Relaxed point defects in LaCa2Pt (Pnma)

Each is one defect in a periodic cell, named by the atoms that it adds and removes. Nearby atoms may have rearranged, and its site needn't be the most stable one. Unless it was free, the lattice is the bulk crystal's, which may come from another functional.

One interstitial H atom (Ca8HLa4Pt4), relaxed in PBE with the lattice free:
17
Lattice="0.0032 -0.0104 6.6234 7.6894 -0.0038 0.0038 -0.0048 9.8596 -0.0155" pbc="T T T"
Pt 2.99 2.49 0.233
La 7.469 7.428 0.925
Ca 5.236 0.672 1.108
Ca 5.252 4.292 1.084
Ca 1.441 0.684 2.234
Ca 1.434 4.284 2.219
La 3.613 7.488 2.393
Pt 6.84 2.479 3.027
H 3.948 0.026 3.31
Pt 1.032 7.444 3.573
La 4.259 2.427 4.208
Ca 6.44 5.629 4.378
Ca 6.424 9.229 4.365
Ca 2.618 5.624 5.514
Ca 2.637 9.243 5.496
La 0.403 2.485 5.674
Pt 4.882 7.419 6.368
